Relaxed point defects in O5La3YTe (P3m1)

Each is one defect in a periodic cell, named by the atoms that it adds and removes. Nearby atoms may have rearranged, and its site needn't be the most stable one. Unless it was free, the lattice is the bulk crystal's, which may come from another functional.

La in place of one O atom (La22O34Te7Y7, charge -1), loosely relaxed in r2SCAN:
70
Lattice="-7.9721 -6.904 0 -9.9651 3.452 0 0 0 -13.4768" pbc="T T T"
O -13.938 -3.463 -13.424
O -10.003 -3.442 -13.423
O -5.975 -3.434 -13.415
O -11.933 0.034 -13.421
O -7.956 -0.037 -13.421
O -3.987 0.001 -13.448
O -0.012 -0.004 -13.426
La -7.961 -4.614 -12.06
La -13.971 -1.152 -12.058
La -7.967 2.317 -12.059
La -11.969 -4.589 -12.017
La -5.986 -1.166 -12.015
La -9.967 -1.148 -12.036
La -1.98 -1.148 -12.017
O -9.969 -5.744 -11.382
O -15.945 -2.302 -11.367
O -11.965 -2.284 -11.373
O -7.985 -2.311 -11.371
O -3.978 -2.302 -11.377
O -5.984 1.145 -11.377
O -9.949 1.15 -11.37
O -11.954 -4.603 -9.658
O -7.976 -4.606 -9.664
O -13.956 -1.145 -9.659
O -9.971 -1.148 -9.656
O -5.98 -1.146 -9.657
O -2.002 -1.15 -9.659
O -7.967 2.305 -9.66
Y -9.994 -5.733 -9.154
Y -15.948 -2.304 -9.182
Y -11.951 -2.273 -9.148
Y -8.005 -2.309 -9.148
Y -3.959 -2.292 -9.148
Y -9.948 1.128 -9.146
Y -5.988 1.118 -9.149
Te -13.805 -3.535 -7.064
Te -5.984 -3.292 -7.067
Te -0.149 -0.082 -7.067
Te -7.961 -0.017 -6.95
Te -9.989 -3.452 -6.947
Te -11.954 0.015 -6.947
Te -3.987 -0.007 -6.908
La -15.944 -2.308 -5.501
La -9.964 -1.144 -4.562
La -12.09 -4.584 -4.506
La -5.916 -1.288 -4.498
La -1.902 -1.035 -4.511
La -8.206 -4.458 -4.416
La -13.721 -1.023 -4.417
La -7.96 2.024 -4.411
O -10.12 -5.691 -3.822
O -11.832 -2.322 -3.836
O -8.017 -2.178 -3.829
O -3.85 -2.204 -3.826
O -5.944 0.982 -3.821
O -10.052 1.055 -3.833
O -11.991 -4.604 -2.029
O -8.03 -4.559 -1.99
O -5.953 -1.188 -2.031
O -13.885 -1.119 -1.992
O -9.966 -1.147 -2.011
O -1.976 -1.115 -2.03
O -7.969 2.225 -1.991
La -15.944 -2.305 -1.602
La -9.992 -5.752 -1.409
La -11.934 -2.33 -1.415
La -7.96 -2.263 -1.411
La -3.964 -2.278 -1.411
La -10.001 1.147 -1.414
La -5.959 1.12 -1.407

La in place of one O atom (La22O34Te7Y7, charge -3, atomic moments summing to 1 μB), loosely relaxed in r2SCAN:
70
Lattice="-7.9721 -6.904 0 -9.9651 3.452 0 0 0 -13.4768" pbc="T T T"
O -3.992 0.02 -13.455
O -13.925 -3.45 -13.379
O -9.995 -3.43 -13.372
O -5.986 -3.402 -13.373
O -7.952 -0.056 -13.389
O -11.924 0.019 -13.414
O -9.98 3.432 -13.373
La -7.961 -4.612 -12.085
La -13.976 -1.152 -12.074
La -9.96 -1.16 -12.055
La -7.965 2.319 -12.084
La -11.973 -4.575 -12.044
La -5.991 -1.17 -12.034
La -1.965 -1.146 -12.042
O -9.973 -5.745 -11.394
O -15.944 -2.301 -11.376
O -11.97 -2.277 -11.374
O -7.981 -2.314 -11.36
O -3.97 -2.298 -11.393
O -9.947 1.144 -11.382
O -5.982 1.146 -11.384
O -11.957 -4.592 -9.684
O -7.968 -4.617 -9.682
O -9.969 -1.153 -9.676
O -5.962 -1.155 -9.673
O -1.999 -1.156 -9.686
O -13.968 -1.139 -9.674
O -7.968 2.307 -9.682
Y -10.001 -5.732 -9.17
Y -15.951 -2.311 -9.183
Y -11.953 -2.278 -9.154
Y -3.957 -2.294 -9.155
Y -9.948 1.117 -9.161
Y -5.987 1.115 -9.16
Y -7.998 -2.315 -9.147
Te -13.814 -3.537 -7.076
Te -0.183 -0.101 -7.107
Te -9.968 -3.446 -7.009
Te -5.984 -3.323 -7.046
Te -11.943 0.007 -6.968
Te -7.971 -0.022 -7.012
Te -3.989 0.007 -6.945
La -16 -2.373 -5.45
La -11.976 -4.471 -4.485
La -9.881 -1.191 -4.514
La -5.978 -1.183 -4.484
La -1.924 -1.081 -4.519
La -8.292 -4.471 -4.385
La -13.773 -0.978 -4.443
La -7.95 1.898 -4.373
O -10.163 -5.829 -3.802
O -7.905 -2.268 -3.821
O -11.927 -2.178 -3.823
O -3.89 -2.181 -3.814
O -10.139 1.048 -3.82
O -5.781 1.071 -3.811
O -11.981 -4.564 -1.98
O -5.933 -1.172 -2.004
O -13.92 -1.097 -1.964
O -9.961 -1.148 -1.972
O -1.983 -1.131 -1.97
O -8.008 -4.596 -1.926
O -7.957 2.246 -1.933
La -15.946 -2.313 -1.632
La -7.958 -2.266 -1.451
La -10.002 -5.743 -1.43
La -11.934 -2.297 -1.442
La -3.965 -2.27 -1.415
La -9.989 1.134 -1.441
La -5.945 1.122 -1.436

La in place of one O atom (La22O34Te7Y7, charge +2, atomic moments summing to 0.6 μB), loosely relaxed in r2SCAN:
70
Lattice="-7.9721 -6.904 0 -9.9651 3.452 0 0 0 -13.4768" pbc="T T T"
O -7.984 -6.843 -13.466
O -14.059 -3.471 -13.464
O -11.92 0.048 -13.475
O -5.969 -3.567 -13.436
O -3.897 -0.034 -13.383
La -5.806 -1.114 -12.174
La -10.101 -1.041 -12.183
La -11.948 -4.619 -12.053
La -14.01 -1.179 -12.068
La -1.97 -1.12 -12.056
La -7.967 -4.569 -11.994
La -7.969 2.295 -12.028
O -7.974 -2.14 -11.708
O -11.971 -2.315 -11.468
O -3.947 -2.349 -11.424
O -5.963 1.145 -11.427
O -9.972 1.208 -11.375
O -9.938 -5.726 -11.287
O -15.992 -2.3 -11.278
O -5.833 -1.086 -9.754
O -10.083 -1.031 -9.765
O -12.027 -4.598 -9.652
O -13.884 -1.198 -9.661
Y -7.968 -1.617 -9.634
O -2.048 -1.178 -9.643
O -7.914 2.251 -9.617
Y -11.953 -2.266 -9.22
Y -3.954 -2.33 -9.195
Y -10.251 -5.909 -9.115
Y -15.68 -2.478 -9.105
Y -10.004 1.204 -9.148
Y -5.952 1.155 -9.145
La -7.986 -3.799 -7.658
Te -7.971 -6.833 -7.008
Te -13.991 -3.563 -6.851
Te -7.977 -0.213 -6.942
Te -4.045 -0.064 -6.872
Te -11.863 0.01 -6.929
Te -5.362 -3.497 -6.717
Te -10.59 -3.444 -6.703
La -8.001 2.274 -4.558
La -9.968 -1.202 -4.47
La -5.968 -1.233 -4.451
La -2.003 -1.184 -4.544
La -12.044 -4.749 -4.378
La -7.968 -4.638 -4.399
La -13.839 -1.263 -4.385
O -9.956 -5.787 -3.871
O -15.932 -2.313 -3.886
O -7.968 -2.338 -3.856
O -6.097 1.047 -3.86
O -9.977 1.111 -3.942
O -11.898 -2.423 -3.768
O -3.941 -2.355 -3.834
O -8.01 2.327 -2.173
O -7.972 -4.6 -2.087
O -1.986 -1.161 -2.111
O -12.019 -4.696 -2.001
O -13.899 -1.203 -2.013
O -9.961 -1.176 -2.034
O -5.962 -1.204 -1.984
La -3.916 -2.346 -1.456
La -9.95 1.159 -1.502
La -9.951 -5.781 -1.43
La -11.928 -2.395 -1.405
La -15.947 -2.32 -1.437
La -7.979 -2.32 -1.378
La -6.107 1.138 -1.437
O -8.021 0.174 -0.111
O -9.979 -3.539 -0.036

La in place of one O atom (La22O34Te7Y7, charge +4, atomic moments summing to 0.7 μB), loosely relaxed in r2SCAN:
70
Lattice="-7.9721 -6.904 0 -9.9651 3.452 0 0 0 -13.4768" pbc="T T T"
O -8.032 -6.872 -13.455
O -9.925 -3.394 -13.469
O -5.978 -3.528 -13.433
O -8.015 -0.226 -13.389
O -11.966 0.018 -13.439
O -3.768 0.055 -13.377
O -14.171 -3.277 -13.327
La -8.014 -4.583 -12.641
La -11.887 -4.61 -11.974
La -13.958 -1.175 -11.974
La -6.026 -1.216 -11.978
La -2.016 -1.151 -12.002
La -9.932 -1.135 -11.981
La -7.994 2.384 -11.948
O -5.978 1.145 -11.469
O -4.057 -2.353 -11.34
O -11.886 -2.323 -11.348
O -9.96 1.234 -11.337
O -9.709 -5.549 -11.037
O -8.008 -2.601 -11.024
O -16.303 -2.121 -10.901
O -12.057 -4.645 -9.625
O -13.808 -1.261 -9.587
O -2.151 -1.261 -9.619
O -9.951 -0.968 -9.595
O -5.959 -1.029 -9.62
O -7.839 2.243 -9.599
La -7.969 -4.591 -9.53
Y -5.953 1.156 -9.154
Y -4.038 -2.424 -9.099
Y -11.839 -2.277 -9.111
Y -10.051 1.235 -9.098
Y -7.952 -1.673 -8.88
Y -2.506 0.789 -8.911
Y -15.403 -2.614 -8.807
Te -7.973 -6.81 -7.064
Te -9.864 -3.508 -7.091
Te -6.061 -3.502 -7.059
Te -11.967 -0.006 -6.931
Te -13.704 -3.569 -6.763
Te -4.165 -0.111 -6.781
Te -7.993 0.235 -6.785
La -1.992 -1.185 -4.602
La -13.918 -1.143 -4.585
La -9.994 -1.131 -4.597
La -11.941 -4.636 -4.458
La -7.969 -4.607 -4.54
La -6.001 -1.152 -4.487
La -7.953 2.327 -4.476
O -8.004 -2.319 -3.958
O -9.931 -5.775 -3.944
O -15.946 -2.266 -3.943
O -11.934 -2.325 -3.916
O -4.005 -2.314 -3.925
O -9.95 1.174 -3.924
O -5.976 1.144 -3.819
O -13.909 -1.15 -2.15
O -2.006 -1.196 -2.163
O -9.995 -1.112 -2.164
O -11.997 -4.593 -2.018
O -7.98 -4.599 -2.015
O -5.953 -1.137 -2.043
O -7.961 2.269 -2.04
La -10.017 -5.84 -1.554
La -8.014 -2.215 -1.563
La -15.862 -2.306 -1.544
La -11.928 -2.259 -1.479
La -3.96 -2.342 -1.484
La -10 1.154 -1.482
La -5.986 1.134 -1.405

La in place of one O atom (La22O34Te7Y7, charge -2, atomic moments summing to 0.5 μB), loosely relaxed in r2SCAN:
70
Lattice="-7.9721 -6.904 0 -9.9651 3.452 0 0 0 -13.4768" pbc="T T T"
O -4.01 0.008 -13.453
O -13.926 -3.449 -13.406
O -9.986 -3.438 -13.41
O -5.976 -3.411 -13.389
O -7.953 -0.054 -13.397
O -11.929 0.046 -13.423
O -0.03 -0.017 -13.395
La -7.958 -4.615 -12.068
La -13.974 -1.144 -12.066
La -7.966 2.316 -12.082
La -11.971 -4.581 -12.031
La -5.991 -1.169 -12.023
La -9.952 -1.15 -12.045
La -1.973 -1.147 -12.023
O -9.97 -5.743 -11.389
O -15.941 -2.302 -11.375
O -11.962 -2.276 -11.384
O -7.982 -2.318 -11.358
O -3.973 -2.298 -11.377
O -9.948 1.148 -11.374
O -5.982 1.15 -11.382
O -11.94 -4.596 -9.677
O -7.969 -4.617 -9.669
O -9.966 -1.151 -9.665
O -5.97 -1.156 -9.661
O -13.958 -1.14 -9.669
O -2 -1.146 -9.666
O -7.968 2.31 -9.677
Y -9.993 -5.734 -9.159
Y -15.945 -2.311 -9.185
Y -11.941 -2.27 -9.16
Y -9.943 1.127 -9.154
Y -5.984 1.115 -9.163
Y -7.994 -2.315 -9.14
Y -3.96 -2.292 -9.145
Te -13.777 -3.54 -7.112
Te -0.151 -0.087 -7.068
Te -9.97 -3.45 -6.955
Te -5.975 -3.332 -7.038
Te -11.938 0.013 -6.964
Te -7.957 -0.012 -7.004
Te -4.001 -0.001 -6.93
La -15.908 -2.405 -5.482
La -12.071 -4.522 -4.509
La -6.02 -1.235 -4.487
La -9.89 -1.097 -4.536
La -1.962 -1.018 -4.514
La -8.172 -4.533 -4.44
La -13.723 -0.989 -4.422
La -7.969 1.902 -4.356
O -10.129 -5.675 -3.814
O -11.819 -2.268 -3.829
O -8.049 -2.336 -3.822
O -3.898 -2.183 -3.824
O -5.814 1.026 -3.812
O -10.187 1.093 -3.818
O -11.977 -4.57 -2.001
O -8.013 -4.596 -1.966
O -9.969 -1.151 -1.983
O -5.967 -1.193 -2.029
O -13.894 -1.096 -1.982
O -2.005 -1.092 -2.008
O -7.973 2.236 -1.929
La -15.931 -2.316 -1.618
La -9.995 -5.735 -1.409
La -11.943 -2.304 -1.422
La -7.972 -2.277 -1.432
La -3.977 -2.261 -1.418
La -10.019 1.145 -1.43
La -5.951 1.114 -1.426

La in place of one Te atom (La22O35Te6Y7, charge +1, atomic moments summing to 1.3 μB), relaxed in r2SCAN:
70
Lattice="-7.9721 -6.904 0 -9.9651 3.452 0 0 0 -13.4768" pbc="T T T"
O -17.895 -3.432 -13.436
O -13.91 -3.432 -13.401
O -10.002 -3.418 -13.416
O -11.985 -0.083 -13.423
La -7.97 -4.594 -12.069
La -2.007 -1.189 -12.075
La -7.944 2.316 -12.067
La -12.022 -4.567 -12.043
La -9.974 -1.244 -12.037
La -5.974 -1.151 -11.981
La -13.898 -1.14 -12.009
O -9.999 -5.765 -11.497
O -9.945 1.107 -11.498
O -15.93 -2.282 -11.425
O -11.958 -2.313 -11.292
O -7.952 -2.305 -11.342
O -3.991 -2.301 -11.336
O -5.986 1.139 -11.34
O -8.004 -4.596 -9.693
O -1.98 -1.182 -9.704
O -7.96 2.292 -9.689
O -11.987 -4.595 -9.637
O -9.959 -1.198 -9.634
O -13.921 -1.141 -9.608
O -5.975 -1.15 -9.563
Y -10.012 -5.73 -9.314
Y -9.943 1.087 -9.31
Y -15.949 -2.304 -9.241
Y -11.963 -2.312 -9.078
Y -7.979 -2.308 -9.107
Y -3.984 -2.322 -9.103
Y -5.973 1.15 -9.108
Te -9.896 -3.636 -6.912
Te -6.09 -3.601 -6.912
Te -14.117 -3.444 -6.909
La -0.221 -0.122 -6.87
Te -3.78 -0.027 -6.906
Te -11.83 0.138 -6.903
Te -8.048 0.165 -6.912
La -5.967 -1.162 -4.576
La -11.975 -4.613 -4.527
La -9.945 -1.177 -4.526
La -13.935 -1.138 -4.54
La -7.973 -4.637 -4.359
La -7.988 2.313 -4.361
La -1.951 -1.148 -4.317
O -11.95 -2.311 -3.937
O -7.959 -2.279 -3.892
O -4.007 -2.323 -3.878
O -5.953 1.117 -3.896
O -10.032 -5.727 -3.773
O -15.894 -2.27 -3.814
O -9.943 1.059 -3.769
O -5.97 -1.168 -2.164
O -11.978 -4.594 -2.067
O -13.933 -1.158 -2.097
O -9.965 -1.188 -2.074
O -7.979 -4.602 -1.992
O -7.949 2.298 -1.992
O -1.98 -1.168 -1.942
La -11.96 -2.301 -1.478
La -7.941 -2.259 -1.454
La -5.944 1.085 -1.456
La -9.993 -5.739 -1.382
La -15.919 -2.286 -1.405
La -4.035 -2.33 -1.445
La -9.929 1.098 -1.384
O -5.946 -3.409 -0.024
O -7.911 -0.073 -0.046
O -4.074 -0.023 -0.014

La in place of one Te atom (La22O35Te6Y7, charge +3, atomic moments summing to 1.1 μB), relaxed in r2SCAN:
70
Lattice="-7.9721 -6.904 0 -9.9651 3.452 0 0 0 -13.4768" pbc="T T T"
O -17.778 -3.429 -13.469
O -13.972 -3.57 -13.397
O -11.948 -0.115 -13.43
O -4.171 0.078 -13.358
La -7.967 2.349 -12.16
La -7.901 -4.568 -12.089
La -9.985 -1.276 -12.069
La -2.011 -1.2 -12.106
La -12.053 -4.646 -12.011
La -13.888 -1.173 -12.016
La -5.976 -1.076 -11.955
O -9.916 -5.788 -11.538
O -9.922 1.1 -11.464
O -7.931 -2.256 -11.374
O -3.983 -2.31 -11.413
O -11.966 -2.389 -11.327
O -15.888 -2.331 -11.329
O -6.164 1.251 -11.049
O -7.968 -4.482 -9.696
O -10.009 -1.268 -9.669
O -2.035 -1.214 -9.689
O -11.834 -4.71 -9.623
O -5.873 -1.19 -9.55
O -13.853 -1.112 -9.632
Y -9.86 -5.751 -9.368
Y -10.144 0.97 -9.326
Y -15.96 -2.074 -9.172
Y -11.943 -2.383 -9.106
Y -3.955 -2.356 -9.141
Y -7.985 -2.273 -9.127
O -9.322 3.096 -8.95
Y -5.666 0.976 -8.936
Te -14.105 -3.473 -7.018
Te -8.062 0.192 -7.048
La -10.348 3.049 -6.969
Te -9.861 -3.654 -6.932
Te -6.041 -3.503 -6.897
Te -11.857 0.054 -6.879
Te -3.685 -0.095 -6.848
La -11.92 -4.615 -4.553
La -13.918 -1.166 -4.555
La -5.932 -1.167 -4.568
La -9.919 -1.173 -4.549
La -7.943 -4.601 -4.424
La -7.942 2.287 -4.418
La -1.964 -1.176 -4.24
O -11.913 -2.312 -3.961
O -5.932 1.123 -3.961
O -15.899 -2.302 -3.891
O -7.927 -2.275 -3.919
O -3.958 -2.341 -3.86
O -9.954 -5.756 -3.804
O -9.932 1.091 -3.787
O -5.93 -1.182 -2.167
O -11.927 -4.599 -2.114
O -7.958 -4.587 -2.055
O -13.91 -1.188 -2.112
O -9.931 -1.179 -2.101
O -7.937 2.286 -2.075
O -2.002 -1.155 -1.891
La -15.919 -2.299 -1.47
La -11.912 -2.312 -1.502
La -7.916 -2.266 -1.469
La -5.931 1.103 -1.499
La -9.949 -5.678 -1.392
La -4.041 -2.387 -1.419
La -9.896 1.093 -1.403
O -7.861 0.03 -0.053
O -5.957 -3.481 -0.036
O -9.942 -3.424 -0.003

La in place of one Te atom (La22O35Te6Y7, charge +5), relaxed in r2SCAN:
70
Lattice="-7.9721 -6.904 0 -9.9651 3.452 0 0 0 -13.4768" pbc="T T T"
O -14.016 -3.627 -13.441
O -5.833 -3.328 -13.385
O -4.139 0.026 -13.371
O -9.926 3.421 -13.356
La -7.926 -4.617 -12.067
La -9.97 -1.36 -12.113
La -1.941 -1.084 -12.055
La -12.149 -4.61 -12.042
La -13.854 -1.016 -12.029
La -8.012 2.334 -12.03
La -5.948 -1.142 -11.922
O -10.029 -5.696 -11.462
O -9.986 0.994 -11.48
O -15.849 -2.262 -11.425
O -12.007 -2.339 -11.352
O -7.925 -2.372 -11.327
O -3.796 -2.16 -11.136
O -6.186 1.18 -11.09
O -9.975 -1.405 -9.678
O -7.955 -4.691 -9.587
O -12.038 -4.591 -9.619
O -13.882 -1.08 -9.609
O -5.963 -1.225 -9.483
Y -9.978 0.744 -9.376
Y -10.077 -5.53 -9.311
Y -15.804 -2.113 -9.274
O -1.411 -0.81 -9.273
O -8.628 2.652 -9.243
Y -11.997 -2.356 -9.116
Y -7.965 -2.382 -9.096
Y -4.074 -2.357 -8.963
Y -5.837 1.022 -8.943
La -10.004 3.074 -7.498
Te -14.133 -3.467 -6.952
Te -11.839 0.121 -6.952
Te -8.066 0.135 -6.973
Te -9.887 -3.599 -6.901
Te -6.113 -3.599 -6.881
Te -3.719 -0.03 -6.911
La -13.965 -1.191 -4.552
La -5.965 -1.168 -4.569
La -11.935 -4.612 -4.55
La -9.971 -1.141 -4.546
La -7.967 -4.529 -4.358
La -7.892 2.243 -4.385
La -2.07 -1.19 -4.315
O -11.95 -2.305 -3.972
O -9.905 -5.773 -3.886
O -15.994 -2.357 -3.92
O -3.995 -2.356 -3.913
O -7.976 -2.266 -3.911
O -5.949 1.12 -3.944
O -9.979 1.216 -3.942
O -5.958 -1.18 -2.202
O -11.936 -4.611 -2.14
O -13.98 -1.217 -2.138
O -9.977 -1.123 -2.135
O -7.978 2.267 -2.07
O -7.933 -4.579 -1.99
O -2.022 -1.131 -1.978
La -11.951 -2.308 -1.523
La -7.937 -2.213 -1.453
La -5.961 1.085 -1.458
La -9.981 -5.682 -1.42
La -4.04 -2.357 -1.442
La -15.906 -2.349 -1.438
La -9.97 1.119 -1.42
O -9.983 -3.412 -0.031
O -7.89 -0.057 -0.046
O -12.032 -0.049 -0.016

La in place of one Te atom (La22O35Te6Y7, charge -1), loosely relaxed in r2SCAN:
70
Lattice="-7.9721 -6.904 0 -9.9651 3.452 0 0 0 -13.4768" pbc="T T T"
O -17.839 -3.384 -13.471
O -13.933 -3.418 -13.373
O -9.981 -3.425 -13.404
O -12.012 -0.084 -13.419
La -7.947 -4.573 -12.076
La -2.025 -1.196 -12.085
La -7.911 2.331 -12.074
La -11.981 -4.576 -12.038
La -13.919 -1.158 -11.981
La -9.975 -1.215 -12.035
La -5.964 -1.15 -12.012
O -9.964 -5.783 -11.509
O -9.944 1.144 -11.529
O -15.952 -2.294 -11.366
O -7.955 -2.257 -11.385
O -4.016 -2.313 -11.365
O -5.937 1.128 -11.386
O -11.942 -2.319 -11.322
O -11.956 -4.593 -9.655
O -7.996 -4.471 -9.724
O -9.957 -1.179 -9.656
O -2.052 -1.239 -9.73
O -7.848 2.238 -9.726
O -13.852 -1.122 -9.616
O -5.973 -1.146 -9.597
Y -9.892 -5.76 -9.318
Y -9.929 1.21 -9.324
Y -16.1 -2.396 -9.185
Y -11.95 -2.305 -9.097
Y -7.983 -2.267 -9.133
Y -3.987 -2.347 -9.12
Y -5.934 1.145 -9.135
Te -9.901 -3.633 -6.909
Te -6.072 -3.568 -6.919
Te -14.078 -3.446 -6.916
Te -3.827 -0.036 -6.903
Te -11.845 0.107 -6.892
Te -8.058 0.164 -6.918
La -0.595 -0.338 -6.826
La -5.962 -1.17 -4.564
La -11.971 -4.626 -4.499
La -9.956 -1.167 -4.504
La -13.931 -1.126 -4.543
La -7.99 -4.657 -4.397
La -1.869 -1.099 -4.382
La -8.01 2.31 -4.395
O -4.066 -2.357 -3.867
O -11.948 -2.329 -3.906
O -7.975 -2.268 -3.878
O -5.966 1.115 -3.877
O -15.908 -2.275 -3.84
O -10.036 -5.627 -3.683
O -9.86 1.013 -3.684
O -13.93 -1.165 -2.093
O -5.972 -1.173 -2.13
O -12.002 -4.588 -2.009
O -7.965 -4.583 -2.007
O -9.977 -1.205 -2.025
O -7.93 2.309 -1.994
O -1.953 -1.16 -1.903
La -11.973 -2.298 -1.458
La -7.949 -2.268 -1.46
La -4.006 -2.33 -1.47
La -5.957 1.086 -1.455
La -9.98 -5.741 -1.37
La -15.934 -2.286 -1.427
La -9.919 1.112 -1.37
O -7.904 -0.046 -0.053
O -5.955 -3.443 -0.005
O -4.051 -0.043 -0.005

La in place of one Te atom (La22O35Te6Y7, charge -3, atomic moments summing to 0.9 μB), loosely relaxed in r2SCAN:
70
Lattice="-7.9721 -6.904 0 -9.9651 3.452 0 0 0 -13.4768" pbc="T T T"
O -8.142 -6.83 -13.453
O -3.966 -0.019 -13.466
O -7.904 -0.101 -13.431
O -12.002 0.002 -13.425
O -13.813 -3.451 -13.347
O -10.008 -3.497 -13.341
La -9.956 -1.18 -12.064
La -13.911 -1.148 -12.06
La -7.9 2.266 -12.136
La -11.968 -4.565 -11.956
La -8.057 -4.612 -12.05
La -6.004 -1.187 -12.022
La -2.039 -1.133 -12.046
O -15.953 -2.317 -11.531
O -9.94 1.16 -11.522
O -7.99 -2.3 -11.375
O -4.033 -2.321 -11.373
O -5.958 1.078 -11.411
O -11.935 -2.235 -11.347
O -9.996 -5.775 -11.24
O -7.848 2.256 -9.768
O -7.925 -4.495 -9.694
O -2.068 -1.304 -9.683
O -9.952 -1.156 -9.677
O -13.943 -1.137 -9.664
O -12.236 -4.416 -9.647
O -6.006 -1.188 -9.615
Y -16.016 -2.349 -9.332
Y -9.975 1.195 -9.32
Y -11.991 -2.264 -9.112
Y -8.006 -2.289 -9.131
Y -4.032 -2.345 -9.123
Y -5.974 1.158 -9.144
Y -9.685 -5.945 -9.049
Te -10.005 -3.529 -6.964
Te -3.94 -0.02 -6.961
Te -6.109 -3.639 -6.927
Te -14.085 -3.436 -6.875
Te -8.001 0.092 -6.907
Te -11.85 0.167 -6.921
La -9.29 3.062 -6.796
La -5.973 -1.164 -4.561
La -8.01 -4.742 -4.47
La -12.036 -4.604 -4.542
La -9.944 -1.19 -4.519
La -13.942 -1.131 -4.513
La -1.866 -1.086 -4.475
La -8.106 2.409 -4.346
O -10.12 -5.707 -3.862
O -11.943 -2.291 -3.894
O -7.951 -2.267 -3.893
O -4.01 -2.329 -3.904
O -5.916 1.064 -3.845
O -15.872 -2.072 -3.704
O -10.036 0.949 -3.709
O -11.98 -4.582 -2.074
O -5.959 -1.173 -2.108
O -8.035 -4.523 -2.009
O -13.91 -1.165 -2.011
O -9.975 -1.21 -1.976
O -2.065 -1.197 -2.039
O -7.907 2.283 -1.753
La -9.968 -5.793 -1.482
La -11.966 -2.33 -1.452
La -7.945 -2.266 -1.479
La -4.006 -2.332 -1.483
La -5.916 1.101 -1.458
La -16.018 -2.258 -1.421
La -10.004 1.167 -1.423
O -5.997 -3.419 -0.024

La in place of one Te atom (La22O35Te6Y7, charge +2, atomic moments summing to 1.7 μB), loosely relaxed in r2SCAN:
70
Lattice="-7.9721 -6.904 0 -9.9651 3.452 0 0 0 -13.4768" pbc="T T T"
O -11.979 -0.13 -13.456
O -13.911 -3.512 -13.423
O -9.995 -3.454 -13.428
O -17.894 -3.438 -13.36
O -4.154 0.073 -13.39
La -8.008 -4.584 -12.096
La -9.983 -1.293 -12.065
La -13.843 -1.117 -12.06
La -2.019 -1.143 -12.104
La -12.072 -4.622 -11.996
La -5.991 -1.106 -11.965
La -8.048 2.375 -11.965
O -9.994 -5.761 -11.456
O -15.886 -2.196 -11.503
O -9.993 1.044 -11.535
O -3.985 -2.283 -11.389
O -11.969 -2.361 -11.302
O -7.946 -2.297 -11.344
O -6.122 1.201 -11.133
O -7.984 -4.579 -9.7
O -9.989 -1.255 -9.658
O -1.994 -1.182 -9.717
O -11.927 -4.662 -9.584
O -13.87 -1.101 -9.65
O -8.555 2.642 -9.558
O -5.914 -1.19 -9.541
Y -10.091 1.013 -9.352
Y -9.952 -5.752 -9.267
Y -15.906 -2.111 -9.328
Y -11.947 -2.344 -9.087
Y -7.993 -2.311 -9.117
Y -3.954 -2.324 -9.134
Y -5.789 1.022 -8.965
Te -14.149 -3.448 -6.964
Te -8.051 0.152 -6.962
La -9.576 3.201 -7.01
Te -9.891 -3.601 -6.905
Te -6.084 -3.597 -6.912
Te -3.716 -0.077 -6.884
Te -11.838 0.132 -6.897
La -5.959 -1.154 -4.571
La -11.956 -4.624 -4.539
La -13.948 -1.162 -4.528
La -9.946 -1.178 -4.516
La -7.966 -4.623 -4.374
La -1.966 -1.181 -4.317
La -7.974 2.289 -4.328
O -11.954 -2.314 -3.949
O -7.941 -2.289 -3.906
O -3.991 -2.337 -3.889
O -5.958 1.132 -3.911
O -9.985 -5.765 -3.814
O -15.908 -2.284 -3.797
O -9.963 1.078 -3.759
O -5.948 -1.147 -2.187
O -11.957 -4.61 -2.116
O -13.937 -1.172 -2.087
O -9.96 -1.198 -2.08
O -7.984 -4.614 -2
O -7.986 2.299 -1.983
O -2.005 -1.158 -1.915
La -11.953 -2.326 -1.487
La -7.905 -2.253 -1.459
La -10.001 -5.713 -1.41
La -4.06 -2.351 -1.448
La -15.92 -2.29 -1.383
La -9.944 1.071 -1.357
La -5.966 1.118 -1.437
O -5.965 -3.352 -0.089
O -7.885 -0.076 -0.062

La in place of one Te atom (La22O35Te6Y7, charge +4, atomic moments summing to 0.5 μB), relaxed in r2SCAN:
70
Lattice="-7.9721 -6.904 0 -9.9651 3.452 0 0 0 -13.4768" pbc="T T T"
O -13.951 -3.577 -13.392
O -11.925 -0.12 -13.423
O -4.154 0.084 -13.337
La -7.935 2.32 -12.202
La -7.894 -4.552 -12.085
La -9.994 -1.248 -12.078
La -2.045 -1.206 -12.137
La -12.018 -4.655 -11.982
La -13.897 -1.22 -12.003
La -5.988 -1.068 -11.949
O -9.874 -5.797 -11.505
O -4.018 -2.343 -11.452
O -9.91 1.141 -11.455
O -7.943 -2.243 -11.378
O -15.92 -2.382 -11.295
O -11.963 -2.398 -11.316
O -6.144 1.253 -11.039
O -7.951 -4.448 -9.7
O -2.078 -1.264 -9.745
O -10.037 -1.237 -9.672
O -11.791 -4.732 -9.604
O -5.875 -1.189 -9.552
O -13.889 -1.132 -9.627
Y -10.213 0.965 -9.356
Y -9.773 -5.804 -9.334
Y -3.978 -2.373 -9.166
Y -11.944 -2.403 -9.104
Y -8.001 -2.257 -9.138
Y -15.994 -2.046 -9.147
Y -5.608 0.966 -8.938
O -9.618 3.254 -8.778
Te -8.033 0.18 -7.073
Te -14.163 -3.488 -7.029
Te -9.87 -3.601 -6.935
Te -6.029 -3.459 -6.889
Te -3.568 -0.113 -6.861
Te -11.903 0.032 -6.889
La -10.08 2.738 -6.774
La -11.882 -4.604 -4.564
La -13.93 -1.175 -4.55
La -5.937 -1.167 -4.559
La -9.927 -1.15 -4.584
La -7.946 -4.584 -4.444
La -7.834 2.289 -4.357
La -2.074 -1.185 -4.186
O -11.91 -2.302 -3.977
O -9.933 1.243 -3.984
O -15.906 -2.308 -3.895
O -7.936 -2.255 -3.937
O -5.885 1.123 -3.944
O -9.939 -5.771 -3.821
O -4.016 -2.366 -3.834
O -9.938 -1.096 -2.166
O -11.899 -4.591 -2.127
O -7.961 -4.561 -2.091
O -13.91 -1.203 -2.108
O -5.94 -1.177 -2.145
O -7.902 2.267 -2.075
O -2.04 -1.17 -1.876
La -15.938 -2.284 -1.468
La -11.897 -2.302 -1.512
La -7.943 -2.245 -1.483
La -5.877 1.104 -1.475
La -9.924 -5.666 -1.392
La -4.081 -2.423 -1.379
La -9.902 1.139 -1.43
O -5.979 -3.523 -0.053
O -17.782 -3.44 -0.073
O -9.925 -3.398 -0.036
O -7.892 0.05 -0.04
